Relaxed surfaces of PtGa (P63/mmc)

Miller indices refer to the conventional cell with roughly a = 3.8 Å, c = 5.5 Å. A slab's termination, or an adsorbate's site, needn't be the most stable one. Unless it was free, the lattice is the bulk crystal's, which may come from another functional.

A (10-10) slab with S added as an adsorbate (Ga12Pt12S), relaxed in RPBE with the first 14 atoms held:
25
Lattice="3.8508 5.5504 0 -3.8508 5.5504 0 0 0 23.113" pbc="T T F"
Ga 0 4.163 6.193
Ga 0 9.713 6.193
Pt -1.925 5.573 7.009
Pt 1.925 5.573 7.009
Pt -1.925 8.303 7.009
Pt 1.925 8.303 7.009
Ga 0 1.388 8.075
Ga 0 6.938 8.075
Ga -1.925 4.163 9.195
Ga 1.925 4.163 9.195
Pt 0 0 10.307
Pt 0 2.775 10.307
Pt 0 5.55 10.307
Pt 0 8.326 10.307
Ga -1.925 6.878 11.406
Ga 1.925 6.971 11.501
Ga -0.051 4.202 12.55
Ga 0.051 9.752 12.55
Pt 1.925 2.863 13.406
Pt -1.925 5.566 13.6
Pt -1.925 2.808 13.747
Pt 1.925 5.593 13.665
Ga 0.071 1.505 14.661
Ga -0.071 7.055 14.661
S -1.925 6.373 16.076

A (10-10) slab with S added as an adsorbate (Ga12Pt12S), relaxed in RPBE with the first 14 atoms held:
25
Lattice="3.8508 5.5504 0 -3.8508 5.5504 0 0 0 23.113" pbc="T T F"
Ga 0 4.163 6.193
Ga 0 9.713 6.193
Pt -1.925 5.573 7.009
Pt 1.925 5.573 7.009
Pt -1.925 8.303 7.009
Pt 1.925 8.303 7.009
Ga 0 1.388 8.075
Ga 0 6.938 8.075
Ga -1.925 4.163 9.195
Ga 1.925 4.163 9.195
Pt 0 0 10.307
Pt 0 2.775 10.307
Pt 0 5.55 10.307
Pt 0 8.326 10.307
Ga -1.946 6.916 11.491
Ga 1.946 6.918 11.491
Ga 0.01 9.651 12.498
Ga 0.009 4.391 12.616
Pt -1.853 2.852 13.592
Pt 1.875 2.854 13.59
Pt -2.06 5.57 13.708
Pt 2.079 5.571 13.709
Ga 0.009 6.947 14.183
Ga 0.014 1.773 14.822
S 0.012 10.764 15.57

A (10-10) slab with S added as an adsorbate (Ga12Pt12S), relaxed in RPBE with the first 14 atoms held:
25
Lattice="3.8508 5.5504 0 -3.8508 5.5504 0 0 0 23.113" pbc="T T F"
Ga 0 4.163 6.193
Ga 0 9.713 6.193
Pt -1.925 5.573 7.009
Pt 1.925 5.573 7.009
Pt -1.925 8.303 7.009
Pt 1.925 8.303 7.009
Ga 0 1.388 8.075
Ga 0 6.938 8.075
Ga -1.925 4.163 9.195
Ga 1.925 4.163 9.195
Pt 0 0 10.307
Pt 0 2.775 10.307
Pt 0 5.55 10.307
Pt 0 8.326 10.307
Ga -1.942 6.938 11.446
Ga 1.942 6.938 11.446
Ga 0 4.253 12.551
Ga 0 9.623 12.551
Pt -1.835 2.784 13.589
Pt 1.835 2.784 13.589
Pt -2.015 5.541 13.589
Pt 2.015 5.541 13.589
Ga 0 6.938 14.333
Ga 0 1.388 14.893
S 0 1.388 17.001
